Relaxed structures: P21/m Zn3Mo2O9(001) on P6/mmm Li3N(10-10)

1 cell of Zn3Mo2O9(001) on 4 of Li3N(10-10), with [010] along [1-210]; the film is strained by +1.8% and −0.2% in the plane and −0.9% along its normal. The learned potential PET-MAD placed the film on the substrate, for up to three pairs of terminations. DFT then relaxed up to 6 Å on each side of the interface, with the rest of the substrate held and the rest of the film rigid, and the same atoms of each slab alone.

The strained slab of P21/m Zn3Mo2O9(001) alone (12 Mo, 54 O and 18 Zn atoms), relaxed in r2SCAN+rVV10:
84
Lattice="7.2212 0 0 0 7.7063 0 0 0 34.56" pbc="T T F"
O 0.098 1.174 6.85
O 2.187 3.343 7.254
O 5.229 3.343 7.251
O 1.623 6.487 7.261
O 5.794 6.488 7.26
O 3.708 0.936 7.443
Zn 0.095 2.992 7.417
Zn 3.708 6.75 7.582
Mo 0.098 7.316 7.678
Mo 3.708 2.649 7.876
O 0.098 3.237 9.289
O 3.709 5.954 9.316
O 0.096 7.623 9.416
O 3.71 2.743 9.638
Mo 0.099 3.457 11.022
Mo 3.707 6.379 11.027
O 0.102 5.185 11.313
Zn 0.099 7.116 11.284
O 2.273 7.346 11.429
O 5.145 7.341 11.431
Zn 3.712 2.94 11.565
O 1.548 2.683 11.703
O 5.872 2.686 11.705
O 3.703 4.873 11.932
O 0.099 0.269 13.032
Zn 1.903 1.023 13.078
Zn 5.512 1.012 13.08
O 3.711 1.769 13.126
O 0.104 4.869 14.227
O 2.256 7.099 14.529
O 5.165 7.091 14.525
Zn 0.101 6.789 14.571
O 1.555 2.452 14.696
O 5.861 2.456 14.695
Zn 3.712 2.732 14.813
O 3.703 4.66 14.989
Mo 0.099 3.369 15.143
Mo 3.709 6.391 15.273
O 0.098 6.937 16.493
O 3.709 2.11 16.651
O 0.096 3.742 16.863
O 3.714 6.63 17.015
Mo 0.1 7.168 18.236
Mo 3.709 2.486 18.371
O 0.105 1.191 18.524
Zn 0.099 3.12 18.704
O 2.251 3.4 18.819
O 5.174 3.388 18.822
Zn 3.714 6.771 18.937
O 1.554 6.463 18.98
O 5.865 6.467 18.981
O 3.703 0.986 19.287
O 0.099 4.089 20.386
Zn 1.903 4.843 20.432
Zn 5.512 4.832 20.434
O 3.711 5.589 20.48
O 0.104 0.983 21.581
Zn 0.101 2.902 21.926
O 2.256 3.213 21.884
O 5.165 3.205 21.879
O 5.861 6.276 22.05
O 1.555 6.272 22.05
Zn 3.712 6.552 22.167
O 3.703 0.774 22.343
Mo 0.099 7.189 22.497
Mo 3.709 2.504 22.627
O 0.093 3.14 23.841
O 3.712 5.842 23.975
O 0.096 7.581 24.206
O 3.715 2.748 24.361
Mo 0.099 3.361 25.58
Mo 3.709 6.239 25.686
O 0.11 5.075 25.93
Zn 0.098 6.988 26.075
O 2.253 7.169 26.106
O 5.17 7.16 26.113
O 1.556 2.645 26.301
O 5.863 2.654 26.31
Zn 3.708 2.857 26.315
O 3.701 4.762 26.627
Zn 1.903 0.976 27.536
Zn 5.515 0.977 27.538
O 0.098 0.405 27.631
O 3.709 1.522 27.698

The interface (96 Li, 12 Mo, 32 N, 54 O and 18 Zn atoms), relaxed in r2SCAN+rVV10:
212
Lattice="7.2212 0 0 0 7.7063 0 0 0 60.48" pbc="T T F"
Li 0.003 1.922 7.293
Li 3.613 1.922 7.293
Li 0.003 5.775 7.293
Li 3.613 5.775 7.293
Li 1.809 -0.001 8.293
Li 5.42 -0.001 8.293
N 1.805 1.925 8.346
N 5.415 1.925 8.346
Li 1.809 3.852 8.293
Li 5.42 3.852 8.293
N 1.805 5.778 8.346
N 5.415 5.778 8.346
Li 3.607 1.924 9.383
Li 7.218 1.924 9.383
Li 3.607 5.777 9.383
Li 7.218 5.777 9.383
Li 1.799 1.928 10.405
Li 5.41 1.928 10.405
Li 1.799 5.781 10.405
Li 5.41 5.781 10.405
Li 0.001 0.002 11.446
Li 3.611 0.002 11.446
N -0.001 1.928 11.445
N 3.61 1.928 11.445
Li 0.001 3.855 11.446
Li 3.611 3.855 11.446
N -0.001 5.781 11.445
N 3.61 5.781 11.445
Li 1.805 1.927 12.471
Li 5.416 1.927 12.471
Li 1.805 5.78 12.471
Li 5.416 5.78 12.471
Li 0 1.927 13.514
Li 3.611 1.927 13.514
Li 0 5.78 13.514
Li 3.611 5.78 13.514
Li 1.805 0 14.556
Li 5.416 0 14.556
N 1.805 1.927 14.556
N 5.416 1.927 14.556
Li 1.805 3.853 14.556
Li 5.416 3.853 14.556
N 1.805 5.78 14.556
N 5.416 5.78 14.556
Li 0 1.927 15.598
Li 3.611 1.927 15.598
Li 0 5.78 15.598
Li 3.611 5.78 15.598
Li 1.805 1.927 16.64
Li 5.416 1.927 16.64
Li 1.805 5.78 16.64
Li 5.416 5.78 16.64
Li 0 0 17.683
Li 3.611 0 17.683
N 0 1.927 17.683
N 3.611 1.927 17.683
Li 0 3.853 17.683
Li 3.611 3.853 17.683
N 0 5.78 17.683
N 3.611 5.78 17.683
Li 1.805 1.927 18.725
Li 5.416 1.927 18.725
Li 1.805 5.78 18.725
Li 5.416 5.78 18.725
Li 0 1.927 19.767
Li 3.611 1.927 19.767
Li 0 5.78 19.767
Li 3.611 5.78 19.767
Li 1.805 0 20.81
Li 5.416 0 20.81
N 1.805 1.927 20.81
N 5.416 1.927 20.81
Li 1.805 3.853 20.81
Li 5.416 3.853 20.81
N 1.805 5.78 20.81
N 5.416 5.78 20.81
Li 0 1.927 21.852
Li 3.611 1.927 21.852
Li 0 5.78 21.852
Li 3.611 5.78 21.852
Li 1.805 1.927 22.894
Li 5.416 1.927 22.894
Li 1.805 5.78 22.894
Li 5.416 5.78 22.894
Li 0 0 23.937
Li 3.611 0 23.937
N 0 1.927 23.937
N 3.611 1.927 23.937
Li 0 3.853 23.937
Li 3.611 3.853 23.937
N 0 5.78 23.937
N 3.611 5.78 23.937
Li 1.805 1.927 24.979
Li 5.416 1.927 24.979
Li 1.805 5.78 24.979
Li 5.416 5.78 24.979
Li 0 1.927 26.021
Li 3.611 1.927 26.021
Li 0 5.78 26.021
Li 3.611 5.78 26.021
N 5.414 1.947 26.927
Li 5.41 3.856 26.904
Li 5.426 0.036 27.002
Li 1.804 0.062 27.008
N 1.792 1.962 27.02
Li 1.797 3.869 26.994
N 1.807 5.839 27.04
N 5.428 5.788 27.072
Li 3.705 6.035 28.088
Li 7.153 6.047 28.096
Li 3.91 1.95 28.195
Li 6.816 2.009 28.305
Li 1.812 5.608 28.932
Li 1.777 1.949 29.028
Li 5.442 5.256 29.106
Li 3.457 3.815 30.031
Li 0.204 0.097 30.137
Li 3.433 0.075 30.112
N 3.453 1.944 30.091
N 3.618 5.781 30.089
N 0.018 5.836 30.153
Li 0.198 3.848 30.324
N 0.067 1.954 30.405
Li 5.324 1.991 30.405
Li 5.413 6.56 30.798
Li 1.825 5.896 30.928
Li 2 2.04 31.35
Zn 3.729 5.34 32.071
Zn 7.153 5.576 32.214
Li 7.021 1.816 32.367
O 1.823 4.885 32.403
O 5.359 6.196 32.585
O 1.534 1.833 33.364
O 3.959 3.8 33.779
O 6.805 4.007 33.797
O 5.677 1.481 33.948
Zn 1.821 3.767 33.875
O 0.388 6.986 33.942
O 3.21 7.278 34.023
Zn 5.278 7.268 34.088
Mo 1.696 0.349 34.407
Mo 5.433 3.165 34.508
O 1.746 3.739 35.765
O 5.362 6.674 35.917
O 1.65 0.707 36.134
O 5.377 3.275 36.267
Mo 1.737 4.029 37.492
Mo 5.345 7.053 37.628
O 1.742 5.758 37.78
Zn 1.735 7.687 37.961
O 6.811 0.249 38.078
O 3.888 0.261 38.076
O 0.28 3.328 38.238
O 3.191 3.324 38.237
Zn 5.351 3.632 38.194
O 5.34 5.553 38.543
O 1.735 0.95 39.643
Zn 3.54 1.704 39.688
Zn 7.149 1.693 39.69
O 5.348 2.45 39.737
O 1.741 5.55 40.838
O 3.893 0.074 41.14
O 6.802 0.066 41.136
Zn 1.738 7.47 41.182
O 0.277 3.137 41.306
O 3.192 3.133 41.307
Zn 5.349 3.413 41.423
O 5.339 5.341 41.6
Mo 1.736 4.05 41.754
Mo 5.346 7.072 41.884
O 1.734 7.618 43.104
O 5.346 2.791 43.262
O 1.733 4.423 43.474
O 5.351 7.311 43.626
Mo 1.737 0.143 44.847
Mo 5.345 3.167 44.982
O 1.742 1.872 45.135
Zn 1.735 3.801 45.315
O 3.888 4.081 45.43
O 6.811 4.069 45.432
Zn 5.351 7.452 45.548
O 0.28 7.148 45.592
O 3.191 7.144 45.591
O 5.34 1.667 45.897
O 1.735 4.77 46.997
Zn 3.54 5.524 47.043
Zn 7.149 5.513 47.045
O 5.348 6.27 47.091
O 1.741 1.663 48.192
O 3.895 3.855 48.425
O 6.8 3.851 48.421
Zn 1.736 3.599 48.566
O 0.295 6.909 48.685
O 3.177 6.905 48.688
O 5.342 1.358 48.789
Zn 5.347 7.134 48.839
Mo 1.737 0.155 49.093
Mo 5.346 3.081 49.096
O 1.732 3.816 50.495
O 5.348 6.622 50.701
O 1.735 0.577 50.804
O 5.35 3.27 50.832
Mo 1.733 3.889 52.26
Mo 5.346 6.929 52.44
Zn 1.728 7.486 52.536
Zn 5.334 3.542 52.701
O 1.738 5.596 52.718
O 3.816 0.044 52.855
O 6.877 0.042 52.861
O 0.206 3.197 52.873
O 3.259 3.193 52.874
O 5.341 5.361 53.26

The strained slab of P21/m Zn3Mo2O9(001) alone (12 Mo, 54 O and 18 Zn atoms), relaxed in r2SCAN+rVV10:
84
Lattice="7.2212 0 0 0 7.7063 0 0 0 34.56" pbc="T T F"
O 1.736 4.955 6.84
O 5.346 6.093 6.908
Zn 3.542 5.51 7.023
Zn 7.151 5.51 7.023
O 1.735 1.728 7.924
Zn 1.736 3.64 8.243
O 3.896 3.85 8.259
O 6.797 3.85 8.259
O 0.286 7.017 8.452
O 3.185 7.018 8.451
Zn 5.346 7.193 8.483
O 5.347 1.405 8.633
Mo 1.736 0.253 8.871
Mo 5.346 3.12 8.982
O 1.738 3.722 10.195
O 5.347 6.613 10.354
O 1.737 0.646 10.582
O 5.347 3.352 10.717
Mo 1.739 3.979 11.93
Mo 5.348 7.003 12.065
O 1.744 5.708 12.218
Zn 1.738 7.637 12.398
O 3.89 0.211 12.514
O 6.813 0.199 12.515
Zn 5.354 3.582 12.631
O 0.283 3.278 12.675
O 3.194 3.274 12.674
O 5.342 5.503 12.981
O 1.738 0.9 14.081
Zn 7.152 1.643 14.128
Zn 3.543 1.654 14.126
O 5.35 2.4 14.174
O 1.744 5.5 15.275
O 3.896 0.024 15.578
O 6.805 0.015 15.573
Zn 1.741 7.419 15.62
O 0.28 3.087 15.744
O 3.195 3.083 15.745
Zn 5.351 3.363 15.861
O 5.342 5.291 16.038
Mo 1.739 4 16.191
Mo 5.349 7.022 16.321
O 1.737 7.568 17.541
O 5.349 2.741 17.7
O 1.735 4.373 17.912
O 5.353 7.261 18.063
Mo 1.739 0.092 19.284
Mo 5.348 3.117 19.419
O 1.744 1.822 19.572
Zn 1.738 3.751 19.753
O 3.89 4.031 19.868
O 6.813 4.019 19.87
O 0.283 7.098 20.029
O 3.194 7.094 20.029
Zn 5.354 7.402 19.985
O 5.342 1.617 20.335
O 1.738 4.72 21.435
Zn 3.543 5.474 21.48
Zn 7.152 5.463 21.482
O 5.35 6.22 21.528
O 1.744 1.613 22.63
O 3.897 3.805 22.862
O 6.802 3.801 22.858
Zn 1.739 3.549 23.003
O 0.298 6.859 23.123
O 3.179 6.855 23.126
O 5.345 1.308 23.227
Zn 5.35 7.084 23.276
Mo 1.739 0.105 23.531
Mo 5.349 3.031 23.534
O 1.734 3.766 24.932
O 5.351 6.572 25.138
O 1.737 0.527 25.242
O 5.353 3.22 25.269
Mo 1.735 3.839 26.698
Mo 5.349 6.879 26.878
Zn 1.73 7.436 26.974
Zn 5.337 3.492 27.139
O 1.741 5.545 27.155
O 0.208 3.147 27.311
O 3.262 3.143 27.311
O 3.818 7.7 27.293
O 6.88 7.699 27.299
O 5.344 5.311 27.698

The interface (96 Li, 12 Mo, 32 N, 54 O and 18 Zn atoms), relaxed in r2SCAN+rVV10:
212
Lattice="7.2212 0 0 0 7.7063 0 0 0 60.48" pbc="T T F"
Li 0.003 1.922 6.587
Li 3.613 1.922 6.587
Li 0.003 5.775 6.587
Li 3.613 5.775 6.587
Li 1.809 -0.001 7.587
Li 5.42 -0.001 7.587
N 1.805 1.925 7.64
N 5.415 1.925 7.64
Li 1.809 3.852 7.587
Li 5.42 3.852 7.587
N 1.805 5.778 7.64
N 5.415 5.778 7.64
Li 3.607 1.924 8.676
Li 7.218 1.924 8.676
Li 3.607 5.777 8.676
Li 7.218 5.777 8.676
Li 1.799 1.928 9.699
Li 5.41 1.928 9.699
Li 1.799 5.781 9.699
Li 5.41 5.781 9.699
Li 0.001 0.002 10.74
Li 3.611 0.002 10.74
N -0.001 1.928 10.739
N 3.61 1.928 10.739
Li 0.001 3.855 10.74
Li 3.611 3.855 10.74
N -0.001 5.781 10.739
N 3.61 5.781 10.739
Li 1.805 1.927 11.765
Li 5.416 1.927 11.765
Li 1.805 5.78 11.765
Li 5.416 5.78 11.765
Li 0 1.927 12.808
Li 3.611 1.927 12.808
Li 0 5.78 12.808
Li 3.611 5.78 12.808
Li 1.805 0 13.85
Li 5.416 0 13.85
N 1.805 1.927 13.85
N 5.416 1.927 13.85
Li 1.805 3.853 13.85
Li 5.416 3.853 13.85
N 1.805 5.78 13.85
N 5.416 5.78 13.85
Li 0 1.927 14.892
Li 3.611 1.927 14.892
Li 0 5.78 14.892
Li 3.611 5.78 14.892
Li 1.805 1.927 15.934
Li 5.416 1.927 15.934
Li 1.805 5.78 15.934
Li 5.416 5.78 15.934
Li 0 0 16.977
Li 3.611 0 16.977
N 0 1.927 16.977
N 3.611 1.927 16.977
Li 0 3.853 16.977
Li 3.611 3.853 16.977
N 0 5.78 16.977
N 3.611 5.78 16.977
Li 1.805 1.927 18.019
Li 5.416 1.927 18.019
Li 1.805 5.78 18.019
Li 5.416 5.78 18.019
Li 0 1.927 19.061
Li 3.611 1.927 19.061
Li 0 5.78 19.061
Li 3.611 5.78 19.061
Li 1.805 0 20.104
Li 5.416 0 20.104
N 1.805 1.927 20.104
N 5.416 1.927 20.104
Li 1.805 3.853 20.104
Li 5.416 3.853 20.104
N 1.805 5.78 20.104
N 5.416 5.78 20.104
Li 0 1.927 21.146
Li 3.611 1.927 21.146
Li 0 5.78 21.146
Li 3.611 5.78 21.146
Li 1.805 1.927 22.188
Li 5.416 1.927 22.188
Li 1.805 5.78 22.188
Li 5.416 5.78 22.188
Li 0 0 23.23
Li 3.611 0 23.23
N 0 1.927 23.23
N 3.611 1.927 23.23
Li 0 3.853 23.23
Li 3.611 3.853 23.23
N 0 5.78 23.23
N 3.611 5.78 23.23
Li 1.805 1.927 24.273
Li 5.416 1.927 24.273
Li 1.805 5.78 24.273
Li 5.416 5.78 24.273
Li 0 1.927 25.315
Li 3.611 1.927 25.315
Li 0 5.78 25.315
Li 3.611 5.78 25.315
Li 1.802 0.007 26.343
N 1.804 1.923 26.34
N 5.414 1.934 26.341
Li 5.413 3.85 26.346
N 1.804 5.795 26.331
N 5.414 5.767 26.332
Li 1.805 3.858 26.428
Li 5.416 7.705 26.433
Li 3.611 1.934 27.41
Li 7.214 1.94 27.41
Li 3.612 5.785 27.388
Li 7.214 5.782 27.388
Li 5.412 5.642 28.442
Li 1.802 5.905 28.424
Li 1.801 1.813 28.48
Li 5.412 2.023 28.499
N 3.604 1.924 29.448
N 7.217 1.925 29.447
N 3.605 5.781 29.404
N 7.216 5.784 29.404
Li 7.114 0.001 29.66
Li 0.116 3.856 29.681
Li 3.487 3.854 29.675
Li 3.71 7.705 29.669
Li 1.8 5.689 30.495
Li 5.41 5.899 30.519
Li 5.407 1.883 30.638
Li 1.797 1.984 30.603
O 1.781 3.943 31.333
O 5.391 7.586 31.454
O 5.389 2.193 32.949
Mo 1.777 3.595 33.047
Mo 5.387 0.395 33.122
O 1.778 1.794 33.108
O 0.274 4.303 33.763
O 3.278 4.303 33.765
Zn 5.388 3.827 33.855
O 3.894 7.463 33.914
O 6.878 7.464 33.918
Zn 1.776 0.181 34.033
O 5.387 5.042 35.311
Zn 3.578 5.801 35.317
Zn 7.195 5.801 35.318
O 1.776 6.576 35.392
O 5.386 1.958 36.426
O 0.334 4.237 36.805
O 3.215 4.236 36.802
Zn 5.385 3.871 36.856
O 3.942 7.212 36.961
O 6.83 7.211 36.964
O 1.774 1.755 37.086
Zn 1.776 7.52 37.095
Mo 5.386 0.454 37.387
Mo 1.775 3.476 37.517
O 5.384 4.022 38.737
O 1.775 6.901 38.896
O 5.383 0.827 39.108
O 1.779 3.715 39.259
Mo 5.387 4.253 40.481
Mo 1.774 7.277 40.615
O 5.392 5.982 40.768
Zn 5.386 0.205 40.949
O 0.317 0.485 41.064
O 3.24 0.473 41.066
O 6.841 3.548 41.225
O 3.93 3.552 41.225
Zn 1.78 3.856 41.181
O 1.768 5.777 41.531
O 5.385 1.174 42.631
Zn 3.578 1.917 42.678
Zn 7.19 1.928 42.677
O 1.777 2.674 42.724
O 5.391 5.774 43.826
O 0.322 0.298 44.128
O 3.231 0.29 44.124
Zn 5.388 7.693 44.17
O 3.927 3.361 44.294
O 6.842 3.357 44.295
Zn 1.778 3.637 44.411
O 1.768 5.565 44.588
Mo 5.386 4.274 44.742
Mo 1.775 7.296 44.872
O 5.384 0.136 46.092
O 1.775 3.015 46.25
O 5.383 4.647 46.462
O 1.779 7.535 46.614
Mo 5.387 0.367 47.835
Mo 1.774 3.391 47.97
O 5.392 2.096 48.123
Zn 5.383 4.033 48.26
O 0.336 4.335 48.392
O 3.219 4.326 48.395
Zn 1.774 7.655 48.524
O 6.825 7.347 48.579
O 3.946 7.351 48.579
O 1.768 1.877 48.891
O 5.386 4.98 49.938
Zn 3.566 5.686 50.118
Zn 7.201 5.695 50.118
O 1.776 6.477 50.064
Zn 5.382 3.547 51.19
O 5.385 1.707 51.36
O 0.251 3.949 51.4
O 3.297 3.949 51.401
Zn 1.779 7.578 51.625
O 3.842 6.983 51.784
O 6.928 6.987 51.784
Mo 5.385 0.147 52.222
Mo 1.773 3.367 52.213
O 1.773 1.582 52.345
O 1.772 4.019 53.766
O 5.384 0.459 53.874

The strained slab of P21/m Zn3Mo2O9(001) alone (12 Mo, 54 O and 18 Zn atoms), relaxed in r2SCAN+rVV10:
84
Lattice="7.2212 0 0 0 7.7063 0 0 0 35.84" pbc="T T F"
O 1.77 3.444 6.707
O 5.381 7.588 6.847
O 5.383 2.31 8.27
Mo 5.382 0.525 8.404
Mo 1.771 3.739 8.363
O 0.235 4.61 8.816
O 3.308 4.61 8.816
Zn 5.381 4.029 8.965
O 1.772 2.175 9.217
O 3.872 7.641 9.228
O 6.893 7.639 9.226
Zn 1.77 0.343 9.438
O 5.382 5.106 10.541
Zn 3.589 5.897 10.489
Zn 7.174 5.896 10.49
O 1.771 6.604 10.666
O 5.383 1.996 11.709
O 0.335 4.243 12.028
O 3.206 4.24 12.024
Zn 5.382 3.926 12.078
O 3.946 7.241 12.216
O 6.819 7.241 12.218
O 1.769 1.769 12.441
Zn 1.772 7.539 12.351
Mo 5.382 0.485 12.636
Mo 1.771 3.506 12.766
O 5.381 4.053 13.986
O 1.771 6.932 14.144
O 5.379 0.858 14.356
O 1.776 3.746 14.508
Mo 5.383 4.284 15.729
Mo 1.77 7.308 15.864
O 5.388 6.013 16.017
Zn 5.382 0.236 16.197
O 0.313 0.516 16.313
O 3.236 0.504 16.315
Zn 1.776 3.887 16.43
O 3.927 3.582 16.474
O 6.838 3.579 16.474
O 1.765 5.808 16.78
O 5.382 1.204 17.88
Zn 3.574 1.947 17.927
Zn 7.186 1.958 17.925
O 1.773 2.705 17.973
O 5.387 5.805 19.074
Zn 5.385 0.018 19.419
O 0.318 0.329 19.377
O 3.227 0.32 19.372
O 3.923 3.392 19.543
O 6.839 3.388 19.544
Zn 1.774 3.667 19.66
O 1.764 5.596 19.837
Mo 5.382 4.304 19.99
Mo 1.771 7.326 20.12
O 5.381 0.166 21.34
O 1.771 3.046 21.499
O 5.379 4.678 21.711
O 1.776 7.565 21.862
Mo 5.383 0.397 23.084
Mo 1.77 3.421 23.219
O 5.388 2.126 23.371
Zn 5.379 4.064 23.509
O 0.332 4.366 23.64
O 3.215 4.357 23.644
O 3.943 7.382 23.827
O 6.822 7.377 23.828
Zn 1.77 7.686 23.773
O 1.764 1.908 24.139
O 5.382 5.011 25.187
O 1.772 6.507 25.313
Zn 3.562 5.717 25.366
Zn 7.197 5.725 25.367
Zn 5.378 3.578 26.438
O 5.382 1.738 26.609
O 0.247 3.98 26.648
O 3.293 3.98 26.649
Zn 1.775 7.609 26.873
O 3.838 7.014 27.033
O 6.925 7.018 27.033
Mo 5.381 0.177 27.471
Mo 1.769 3.398 27.462
O 1.769 1.613 27.594
O 1.769 4.05 29.015
O 5.38 0.489 29.122
